Relaxed structures: Cmcm ScGe2(001) on Fd-3m Pd13Te3(110)

4 cells of ScGe2(001) on 1 of Pd13Te3(110), with [310] along [1-10]; the film is strained by +4.3% and −4.8% in the plane and +0.0% along its normal. The learned potential PET-MAD placed the film on the substrate, for up to three pairs of terminations. DFT then relaxed up to 6 Å on each side of the interface, with the rest of the substrate held and the rest of the film rigid, and the same atoms of each slab alone.

The interface (56 Ge, 78 Pd, 28 Sc and 18 Te atoms), relaxed in r2SCAN+rVV10:
180
Lattice="9.0118 0 0 0 12.7446 0 0 0 38.4" pbc="T T F"
Te 4.505 0.064 6.64
Te 0 3.129 6.64
Te 2.252 7.968 6.72
Te 6.761 7.969 6.721
Pd 2.081 4.661 6.843
Pd 6.932 4.666 6.845
Pd 0 6.525 6.848
Pd 4.505 9.407 6.849
Pd 2.428 11.267 6.847
Pd 6.585 11.269 6.845
Pd 2.255 1.596 6.853
Pd 6.76 1.592 6.851
Pd 4.505 6.401 6.926
Pd 0 9.534 6.924
Pd 4.508 3.322 6.952
Pd 0.001 12.608 6.952
Pd 4.506 1.363 8.836
Pd 0 1.826 8.833
Pd 2.329 6.413 8.916
Pd 6.682 6.416 8.918
Pd 2.175 9.517 8.92
Pd 6.835 9.521 8.92
Pd 9.01 4.747 9.017
Te 4.505 4.815 9.037
Te 0 11.115 9.037
Pd 4.504 11.186 9.017
Pd 2.103 0.003 9.171
Pd 6.907 0.003 9.17
Pd 2.4 3.186 9.17
Pd 6.609 3.186 9.171
Pd 9.01 7.851 9.254
Pd 4.506 8.081 9.255
Pd 0 0 11.277
Pd 4.506 0.163 11.277
Te 2.253 1.593 11.277
Te 6.759 1.593 11.277
Pd 0 3.023 11.277
Pd 4.506 3.186 11.277
Pd 2.064 4.913 11.277
Pd 6.948 4.913 11.277
Pd 4.506 6.21 11.277
Te 0 6.372 11.277
Pd 2.253 7.965 11.277
Pd 6.759 7.965 11.277
Te 4.506 9.558 11.277
Pd 0 9.721 11.277
Pd 2.442 11.018 11.277
Pd 6.57 11.018 11.277
Pd 0 7.832 13.341
Pd 4.506 8.099 13.341
Pd 2.138 0 13.415
Pd 6.874 0 13.415
Pd 2.368 3.186 13.415
Pd 6.644 3.186 13.415
Pd 0.011 4.768 13.538
Te 4.498 4.774 13.492
Te 9.004 11.063 13.477
Pd 0.004 1.771 13.637
Pd 6.657 6.37 13.612
Pd 2.155 9.53 13.617
Pd 4.511 11.175 13.561
Pd 4.513 1.457 13.705
Pd 2.357 6.407 13.664
Pd 6.848 9.548 13.679
Pd 0.027 12.652 15.543
Pd 4.572 6.447 15.603
Pd 1.913 4.63 15.74
Pd 8.998 6.53 15.731
Te 4.286 0.042 15.799
Pd 2.138 1.638 15.846
Te 8.819 3.113 15.786
Pd 4.443 3.295 15.754
Pd 6.843 4.667 15.817
Te 6.753 7.927 15.821
Pd 4.516 9.406 15.753
Pd 2.339 11.114 15.834
Pd 6.456 11.369 15.795
Pd 6.614 1.534 15.919
Te 2.179 8.078 15.852
Pd 8.951 9.586 15.855
Te 3.759 4.982 17.637
Te 8.308 11.49 17.678
Pd 8.706 1.513 17.927
Pd 3.989 1.435 17.999
Pd 8.745 4.886 18.015
Pd 4.196 11.14 18.046
Pd 8.439 7.712 18.125
Pd 4.178 7.925 18.057
Pd 6.406 9.54 18.073
Pd 1.89 3.137 18.186
Pd 6.18 6.05 18.156
Pd 1.753 12.457 18.197
Pd 6.293 3.118 18.349
Pd 1.748 9.434 18.342
Pd 6.387 0.163 19.1
Pd 1.882 6.467 19.167
Ge 7.788 1.91 20.142
Ge 1.01 4.362 20.128
Ge 7.189 4.802 20.052
Ge 5.588 10.77 20.1
Ge 2.657 11.11 20.081
Sc 1.845 1.43 20.234
Sc 6.359 7.814 20.198
Ge 3.268 8.189 20.242
Ge 4.759 1.64 20.282
Sc 4.176 4.55 20.34
Ge 0.263 7.993 20.336
Sc 8.691 10.876 20.331
Ge 0.184 0.286 22.064
Ge 5.813 3.129 22.097
Ge 2.473 3.424 22.115
Ge 8.053 6.344 22.076
Ge 4.704 6.676 22.07
Ge 1.325 9.509 22.125
Ge 6.974 9.799 22.1
Ge 3.573 12.701 22.061
Sc 6.352 0.12 22.184
Sc 1.835 6.482 22.231
Sc 8.577 3.395 22.315
Sc 4.098 9.776 22.303
Ge 8.014 1.306 24.038
Sc 1.893 1.402 24.004
Ge 4.699 1.649 24.01
Sc 4.164 4.62 24.035
Ge 6.943 4.877 24.04
Ge 3.511 7.692 24.044
Sc 6.4 7.785 24.017
Ge 0.186 8.021 24.023
Sc 8.67 10.986 24.039
Ge 2.442 11.255 24.032
Ge 1.266 4.527 24.075
Ge 5.77 10.918 24.073
Ge 0.256 0.232 25.94
Sc 6.359 0.178 25.941
Ge 5.826 3.138 25.936
Ge 2.508 3.418 25.94
Sc 8.611 3.364 25.941
Ge 8.079 6.324 25.936
Sc 1.853 6.55 25.941
Ge 4.761 6.604 25.94
Ge 1.32 9.51 25.936
Sc 4.106 9.736 25.941
Ge 7.014 9.79 25.94
Ge 3.573 12.696 25.936
Sc 1.913 1.407 27.809
Ge 7.983 1.353 27.823
Ge 4.713 1.637 27.786
Ge 1.224 4.539 27.823
Sc 4.166 4.594 27.809
Ge 6.966 4.823 27.786
Ge 3.477 7.725 27.823
Sc 6.419 7.78 27.809
Ge 0.207 8.009 27.786
Ge 5.73 10.911 27.823
Sc 8.672 10.966 27.809
Ge 2.46 11.195 27.786
Ge 0.22 0.238 29.73
Ge 2.472 3.424 29.73
Ge 4.725 6.61 29.73
Ge 6.978 9.796 29.73
Sc 6.364 0.104 29.758
Ge 5.835 3.169 29.834
Sc 8.617 3.291 29.758
Ge 8.088 6.355 29.834
Sc 1.858 6.477 29.758
Ge 1.33 9.541 29.834
Sc 4.111 9.663 29.758
Ge 3.583 12.728 29.834
Ge 4.652 1.671 31.51
Ge 6.905 4.857 31.51
Ge 0.146 8.043 31.51
Ge 2.399 11.229 31.51
Sc 1.834 1.414 31.628
Sc 4.087 4.6 31.628
Sc 6.34 7.787 31.628
Sc 8.593 10.973 31.628
Ge 8.083 1.072 31.808
Ge 1.324 4.258 31.808
Ge 3.577 7.444 31.808
Ge 5.83 10.631 31.808

The strained slab of Cmcm ScGe2(001) alone (56 Ge and 28 Sc atoms), relaxed in r2SCAN+rVV10:
84
Lattice="9.0118 0 0 0 12.7446 0 0 0 25.6" pbc="T T F"
Ge 8.074 1.032 6.955
Ge 1.315 4.218 6.955
Ge 3.568 7.404 6.955
Ge 5.821 10.59 6.955
Sc 1.827 1.413 7.108
Sc 4.08 4.6 7.108
Sc 6.333 7.786 7.108
Sc 8.586 10.972 7.108
Ge 4.713 1.609 7.208
Ge 6.966 4.795 7.208
Ge 0.207 7.981 7.208
Ge 2.46 11.167 7.208
Ge 5.815 3.184 8.887
Ge 8.068 6.37 8.887
Ge 1.309 9.556 8.887
Ge 3.562 12.742 8.887
Sc 6.358 0.107 9.001
Ge 0.233 0.241 9.001
Sc 8.611 3.293 9.001
Ge 2.486 3.427 9.001
Sc 1.853 6.479 9.001
Ge 4.739 6.613 9.001
Sc 4.105 9.665 9.001
Ge 6.992 9.799 9.001
Ge 7.978 1.334 10.902
Sc 1.897 1.415 10.918
Ge 4.693 1.609 10.93
Ge 1.219 4.52 10.902
Sc 4.15 4.601 10.918
Ge 6.946 4.795 10.93
Ge 3.472 7.706 10.902
Sc 6.402 7.787 10.918
Ge 0.187 7.981 10.93
Ge 5.725 10.892 10.902
Sc 8.655 10.973 10.918
Ge 2.44 11.167 10.93
Ge 0.242 0.234 12.8
Sc 6.345 0.18 12.802
Ge 5.812 3.139 12.797
Ge 2.495 3.42 12.8
Sc 8.598 3.366 12.802
Ge 8.065 6.326 12.797
Sc 1.839 6.552 12.802
Ge 4.748 6.606 12.8
Ge 1.307 9.512 12.797
Sc 4.092 9.738 12.802
Ge 7.001 9.792 12.8
Ge 3.559 12.698 12.797
Ge 4.7 1.639 14.647
Ge 6.953 4.825 14.647
Ge 0.194 8.011 14.647
Ge 2.447 11.197 14.647
Sc 1.9 1.409 14.67
Ge 7.97 1.355 14.683
Ge 1.211 4.541 14.683
Sc 4.153 4.596 14.67
Ge 3.464 7.727 14.683
Sc 6.406 7.782 14.67
Ge 5.717 10.913 14.683
Sc 8.659 10.968 14.67
Sc 6.351 0.106 16.619
Ge 0.206 0.24 16.591
Sc 8.603 3.292 16.619
Ge 2.459 3.426 16.591
Sc 1.845 6.479 16.619
Ge 4.712 6.612 16.591
Sc 4.098 9.665 16.619
Ge 6.965 9.798 16.591
Ge 5.822 3.171 16.695
Ge 8.075 6.357 16.695
Ge 1.316 9.543 16.695
Ge 3.569 12.729 16.695
Ge 4.639 1.672 18.37
Ge 6.892 4.859 18.37
Ge 0.133 8.045 18.37
Ge 2.386 11.231 18.37
Sc 1.821 1.416 18.488
Sc 4.074 4.602 18.488
Sc 6.327 7.788 18.488
Sc 8.58 10.975 18.488
Ge 8.069 1.074 18.668
Ge 1.31 4.26 18.668
Ge 3.563 7.446 18.668
Ge 5.816 10.632 18.668

The interface (56 Ge, 78 Pd, 28 Sc and 18 Te atoms), relaxed in r2SCAN+rVV10:
180
Lattice="9.0118 0 0 0 12.7446 0 0 0 38.4" pbc="T T F"
Te 4.508 4.827 6.599
Te -0.001 11.106 6.598
Pd 4.506 1.444 6.68
Pd 0.005 1.743 6.676
Pd 2.369 6.365 6.726
Pd 6.646 6.365 6.725
Pd 2.138 9.57 6.724
Pd 6.874 9.566 6.723
Pd 2.333 3.223 6.913
Pd 6.685 3.217 6.915
Pd 0.001 4.79 6.875
Pd 0.001 7.827 6.892
Pd 4.507 8.104 6.891
Pd 4.508 11.139 6.875
Pd 2.178 12.709 6.914
Pd 6.838 12.714 6.913
Pd 4.504 6.184 8.938
Pd -0.001 9.748 8.937
Pd 4.505 0.162 9.035
Te 2.252 1.593 8.952
Te 6.756 1.592 8.955
Pd 9.009 3.022 9.034
Pd 4.505 3.233 8.965
Pd 2.064 4.925 9.036
Pd 6.944 4.924 9.034
Te 9.009 6.399 8.967
Pd 2.251 7.967 8.993
Pd 6.759 7.967 8.995
Te 4.505 9.529 8.967
Pd 2.441 11.007 9.036
Pd 6.572 11.006 9.034
Pd -0.001 12.699 8.961
Pd 0.001 7.853 11.047
Pd 4.507 8.077 11.047
Pd 2.138 0 11.108
Pd 6.874 0 11.108
Pd 2.368 3.186 11.108
Pd 6.644 3.186 11.108
Pd 0 4.779 11.223
Te 4.506 4.779 11.223
Te 0 11.151 11.223
Pd 4.506 11.151 11.223
Pd 2.368 6.372 11.339
Pd 6.644 6.372 11.339
Pd 2.138 9.558 11.339
Pd 6.874 9.558 11.339
Pd 4.506 1.459 11.413
Pd 0 1.727 11.413
Pd 6.796 1.57 13.445
Pd 2.091 4.638 13.395
Pd 6.974 4.75 13.423
Te 2.292 7.981 13.445
Pd 2.458 11.274 13.366
Pd 6.63 11.254 13.414
Te 4.546 12.7 13.411
Pd 2.277 1.615 13.512
Te 9.006 3.209 13.462
Pd 4.557 3.381 13.47
Pd 4.513 6.299 13.527
Te 6.803 7.913 13.474
Pd 4.562 9.387 13.53
Pd 0.044 12.548 13.512
Pd 0.056 6.564 13.607
Pd 0.031 9.604 13.574
Pd 4.583 1.429 15.504
Pd 2.256 6.316 15.52
Pd 2.43 9.655 15.505
Pd 0.168 1.763 15.596
Pd 6.554 3.307 15.598
Pd 6.784 9.543 15.551
Pd 2.569 3.368 15.74
Pd 6.978 6.413 15.748
Pd 2.099 12.571 15.712
Pd 7.072 12.658 15.678
Pd 0.08 4.595 15.826
Pd 4.634 11.337 15.764
Pd 4.578 7.791 15.896
Te 4.618 5.029 15.971
Te 0.064 10.932 16.031
Pd 0.14 8.206 16.088
Te 2.726 1.52 17.518
Te 7.17 1.739 17.507
Pd 2.476 8.033 17.739
Te 4.899 9.575 17.665
Te 0.242 6.331 17.823
Pd 7.318 4.476 18.015
Pd 2.829 11.07 17.999
Pd 7.053 11.101 18.026
Pd 4.99 0.247 18.136
Pd 2.472 4.946 18.081
Pd 7.142 8.133 18.162
Pd 0.55 2.819 18.263
Pd 4.977 6.226 18.396
Pd 0.448 12.638 18.407
Pd 0.542 9.691 19.11
Pd 5.03 3.276 19.259
Ge 6.468 5.055 20.207
Sc 2.737 7.797 20.226
Ge 1.965 11.371 20.232
Ge 4.271 1.17 20.309
Sc 7.235 1.415 20.295
Sc 0.412 4.648 20.304
Ge 3.356 4.784 20.327
Ge 5.58 7.91 20.261
Ge 8.454 7.864 20.315
Sc 4.981 11.021 20.284
Ge 7.912 11.232 20.287
Ge 1.044 1.593 20.404
Ge 2.181 3.218 22.144
Ge 7.819 3.468 22.133
Ge 4.401 6.32 22.111
Ge 1.12 6.648 22.097
Ge 6.693 9.538 22.061
Ge 3.332 9.863 22.093
Ge 5.699 0.201 22.201
Ge 8.901 12.718 22.154
Sc 2.708 0.244 22.331
Sc 4.961 3.313 22.264
Sc 0.476 9.749 22.266
Sc 7.211 6.546 22.38
Ge 4.415 1.34 24.108
Sc 7.301 1.45 24.124
Ge 1.071 1.706 24.093
Ge 6.633 4.503 24.101
Sc 0.511 4.629 24.054
Ge 3.315 4.845 24.088
Ge 8.928 7.73 24.099
Sc 2.795 7.825 24.077
Ge 5.583 8.071 24.095
Ge 2.146 10.907 24.091
Sc 5.032 10.963 24.052
Ge 7.828 11.2 24.101
Sc 2.737 0.193 25.991
Ge 5.645 0.247 25.99
Ge 2.204 3.153 25.986
Sc 4.99 3.379 25.991
Ge 7.898 3.433 25.99
Ge 4.457 6.339 25.986
Ge 1.139 6.619 25.99
Sc 7.243 6.565 25.991
Ge 6.71 9.525 25.986
Sc 0.484 9.751 25.991
Ge 3.393 9.805 25.99
Ge 8.963 12.711 25.986
Ge 1.091 1.652 27.836
Ge 3.344 4.838 27.836
Ge 5.597 8.024 27.836
Ge 7.85 11.211 27.836
Ge 4.361 1.368 27.872
Sc 7.303 1.423 27.859
Sc 0.544 4.609 27.859
Ge 6.614 4.554 27.872
Ge 8.867 7.74 27.872
Sc 2.797 7.795 27.859
Ge 2.108 10.926 27.872
Sc 5.05 10.981 27.859
Sc 2.742 0.119 29.808
Ge 5.609 0.253 29.78
Sc 4.995 3.306 29.808
Ge 7.862 3.439 29.78
Sc 7.248 6.492 29.808
Ge 1.103 6.625 29.78
Sc 0.489 9.678 29.808
Ge 3.356 9.812 29.78
Ge 2.214 3.184 29.884
Ge 4.467 6.37 29.884
Ge 6.72 9.557 29.884
Ge 8.973 12.743 29.884
Ge 1.03 1.686 31.56
Ge 3.283 4.872 31.56
Ge 5.536 8.058 31.56
Ge 7.789 11.244 31.56
Sc 7.224 1.429 31.677
Sc 0.465 4.616 31.677
Sc 2.718 7.802 31.677
Sc 4.971 10.988 31.677
Ge 4.461 1.087 31.857
Ge 6.714 4.274 31.857
Ge 8.967 7.46 31.857
Ge 2.208 10.646 31.857

The slab of Fd-3m Pd13Te3(110) alone (78 Pd and 18 Te atoms), relaxed in r2SCAN+rVV10:
96
Lattice="9.0118 0 0 0 12.7446 0 0 0 25.6" pbc="T T F"
Te 4.508 4.827 6.7
Te -0.001 11.106 6.699
Pd 4.506 1.444 6.781
Pd 0.005 1.743 6.777
Pd 2.369 6.365 6.827
Pd 6.646 6.365 6.826
Pd 2.138 9.57 6.825
Pd 6.874 9.566 6.824
Pd 2.333 3.223 7.014
Pd 6.685 3.217 7.016
Pd 0.001 4.79 6.976
Pd 0.001 7.827 6.993
Pd 4.507 8.104 6.992
Pd 4.508 11.139 6.976
Pd 2.178 12.709 7.014
Pd 6.838 12.714 7.013
Pd 4.504 6.184 9.038
Pd -0.001 9.748 9.038
Pd 4.505 0.162 9.136
Te 2.252 1.593 9.053
Te 6.756 1.592 9.056
Pd 9.009 3.022 9.134
Pd 4.505 3.233 9.065
Pd 2.064 4.925 9.136
Pd 6.944 4.924 9.135
Te 9.009 6.399 9.068
Pd 2.251 7.967 9.094
Pd 6.759 7.967 9.096
Te 4.505 9.529 9.068
Pd 2.441 11.007 9.136
Pd 6.572 11.006 9.134
Pd -0.001 12.699 9.062
Pd 0.001 7.853 11.148
Pd 4.507 8.077 11.148
Pd 2.138 0 11.209
Pd 6.874 0 11.209
Pd 2.368 3.186 11.209
Pd 6.644 3.186 11.209
Pd 0 4.779 11.324
Te 4.506 4.779 11.324
Te 0 11.151 11.324
Pd 4.506 11.151 11.324
Pd 2.368 6.372 11.439
Pd 6.644 6.372 11.439
Pd 2.138 9.558 11.439
Pd 6.874 9.558 11.439
Pd 4.506 1.459 11.513
Pd 0 1.727 11.513
Te 8.998 3.223 13.542
Pd 4.487 3.35 13.499
Pd 8.992 12.591 13.511
Pd 2.242 1.619 13.619
Pd 6.746 1.626 13.62
Pd 2.083 4.644 13.578
Pd 6.9 4.639 13.581
Pd 4.499 6.401 13.635
Pd 8.992 6.564 13.603
Te 2.24 7.956 13.555
Te 6.74 7.969 13.555
Pd 4.486 9.398 13.58
Pd 9.005 9.546 13.576
Pd 2.409 11.28 13.601
Pd 6.572 11.273 13.598
Te 4.492 12.712 13.563
Pd 4.503 1.552 15.531
Pd 9.008 1.68 15.532
Pd 9.008 4.758 15.673
Pd 2.415 6.362 15.666
Pd 6.592 6.367 15.664
Pd 2.043 9.489 15.686
Pd 6.965 9.495 15.689
Te 4.506 4.664 15.786
Pd 4.502 11.057 15.84
Te 0.001 11.229 15.751
Pd 6.797 0.047 15.942
Pd 2.209 0.053 15.948
Pd 2.273 3.23 16.084
Pd 6.734 3.227 16.09
Pd 4.503 8.176 16.06
Pd 9.009 7.538 16.246
Pd 9.01 0.013 17.878
Pd 4.503 0.164 17.902
Pd 9.01 2.967 17.916
Pd 4.503 3.065 17.889
Pd 1.527 5.248 17.949
Pd 7.48 5.25 17.947
Pd 4.505 6.09 17.865
Pd 9.009 9.747 17.894
Pd 2.386 7.98 17.975
Pd 6.623 7.981 17.976
Pd 2.409 11.056 17.977
Pd 6.6 11.06 17.982
Te 6.758 1.548 18.166
Te 2.251 1.555 18.166
Te 4.505 9.593 18.231
Te -0.001 7.192 18.86
